Relaxed surfaces of MoTaTi (I4mm)

Miller indices refer to the conventional cell with roughly a = 3.2 Å, c = 9.9 Å. A slab's termination, or an adsorbate's site, needn't be the most stable one. Unless it was free, the lattice is the bulk crystal's, which may come from another functional.

A (110) slab (4 Mo, 4 Ta and 4 Ti atoms), relaxed in RPBE:
12
Lattice="4.6051 0 0 -2.3025 4.876 0 0 0 21.8076" pbc="T T F"
Mo 2.303 4.803 7.526
Ti 2.303 1.472 7.578
Ta 0 3.365 7.602
Ti 0 1.508 9.74
Ta 2.303 3.303 9.746
Mo 0 4.848 9.757
Ti 2.303 1.508 12.067
Ta 0 3.303 12.062
Mo 2.303 4.848 12.051
Ti 0 1.472 14.229
Ta 2.303 3.365 14.206
Mo 0 4.803 14.282

A (110) slab with H added as an adsorbate (1 H, 12 Mo, 12 Ta and 12 Ti atoms), relaxed in RPBE with the first 18 atoms held:
37
Lattice="-6.9076 4.876 0 -6.9076 -4.876 0 0 0 21.8076" pbc="T T F"
Mo -9.21 -0.073 6.276
Mo -4.605 -0.073 6.276
Ti -11.513 1.472 6.328
Ti -6.908 1.472 6.328
Ti -2.303 1.472 6.328
Mo -6.908 4.803 6.276
Ta -11.513 -1.511 6.352
Ta -6.908 -1.511 6.352
Ta -2.303 -1.511 6.352
Ti -6.908 -3.368 8.49
Ta -9.21 -1.573 8.496
Ta -4.605 -1.573 8.496
Mo -11.513 -0.028 8.507
Mo -6.908 -0.028 8.507
Mo -2.303 -0.028 8.507
Ti -9.21 1.508 8.49
Ti -4.605 1.508 8.49
Ta -6.908 3.303 8.496
Ta -11.52 -1.567 10.82
Ta -6.912 -1.571 10.808
Ta -2.3 -1.565 10.828
Mo -9.21 -0.034 10.8
Mo -4.609 -0.026 10.795
Ti -11.512 1.514 10.818
Ti -6.915 1.501 10.797
Ti -2.308 1.512 10.832
Mo -6.909 4.85 10.823
Ti -6.89 -3.391 13.001
Ta -9.203 -1.505 12.971
Ta -4.607 -1.499 12.961
Mo -6.919 -0.058 13.02
Mo -2.354 -0.052 13.044
Mo -11.495 -0.042 13.04
Ti -9.197 1.473 12.981
Ti -4.622 1.478 12.973
Ta -6.898 3.379 12.988
H -13.103 -0.043 14.191

A (110) slab with H added as an adsorbate (1 H, 12 Mo, 12 Ta and 12 Ti atoms), relaxed in RPBE with the first 18 atoms held:
37
Lattice="-6.9076 4.876 0 -6.9076 -4.876 0 0 0 21.8076" pbc="T T F"
Mo -9.21 -0.073 6.276
Mo -4.605 -0.073 6.276
Ti -11.513 1.472 6.328
Ti -6.908 1.472 6.328
Ti -2.303 1.472 6.328
Mo -6.908 4.803 6.276
Ta -11.513 -1.511 6.352
Ta -6.908 -1.511 6.352
Ta -2.303 -1.511 6.352
Ti -6.908 -3.368 8.49
Ta -9.21 -1.573 8.496
Ta -4.605 -1.573 8.496
Mo -11.513 -0.028 8.507
Mo -6.908 -0.028 8.507
Mo -2.303 -0.028 8.507
Ti -9.21 1.508 8.49
Ti -4.605 1.508 8.49
Ta -6.908 3.303 8.496
Ta -11.516 -1.566 10.816
Ta -6.906 -1.562 10.823
Ta -2.304 -1.572 10.803
Mo -9.209 -0.021 10.794
Mo -4.6 -0.024 10.806
Ti -11.5 1.51 10.821
Ti -6.915 1.51 10.821
Ti -2.3 1.519 10.814
Mo -6.914 4.848 10.811
Ti -6.844 -3.394 12.968
Ta -9.22 -1.536 12.983
Ta -4.579 -1.495 12.957
Mo -11.509 -0.055 13.032
Mo -6.925 -0.08 13.043
Ti -9.194 1.483 12.97
Ti -4.622 1.491 12.995
Ta -6.929 3.378 12.962
Mo -2.317 -0.004 13.079
H -2.879 1.62 14.027

A (110) slab with H added as an adsorbate (1 H, 12 Mo, 12 Ta and 12 Ti atoms), relaxed in RPBE with the first 18 atoms held:
37
Lattice="-6.9076 4.876 0 -6.9076 -4.876 0 0 0 21.8076" pbc="T T F"
Mo -9.21 -0.073 6.276
Mo -4.605 -0.073 6.276
Ti -11.513 1.472 6.328
Ti -6.908 1.472 6.328
Ti -2.303 1.472 6.328
Mo -6.908 4.803 6.276
Ta -11.513 -1.511 6.352
Ta -6.908 -1.511 6.352
Ta -2.303 -1.511 6.352
Ti -6.908 -3.368 8.49
Ta -9.21 -1.573 8.496
Ta -4.605 -1.573 8.496
Mo -11.513 -0.028 8.507
Mo -6.908 -0.028 8.507
Mo -2.303 -0.028 8.507
Ti -9.21 1.508 8.49
Ti -4.605 1.508 8.49
Ta -6.908 3.303 8.496
Ta -11.519 -1.566 10.83
Ta -6.908 -1.566 10.805
Ta -2.297 -1.566 10.83
Mo -9.213 -0.026 10.798
Mo -4.602 -0.026 10.798
Ti -11.511 1.513 10.831
Ti -6.908 1.493 10.785
Ti -2.304 1.513 10.831
Mo -6.908 4.851 10.819
Ti -6.908 -3.38 12.977
Ta -9.213 -1.496 12.968
Ta -4.602 -1.496 12.968
Mo -6.908 -0.053 13.017
Ti -9.204 1.472 12.978
Ti -4.611 1.472 12.978
Ta -6.908 3.359 12.967
Mo -11.491 -0.047 13.053
Mo -2.324 -0.047 13.053
H -6.908 4.849 14.231
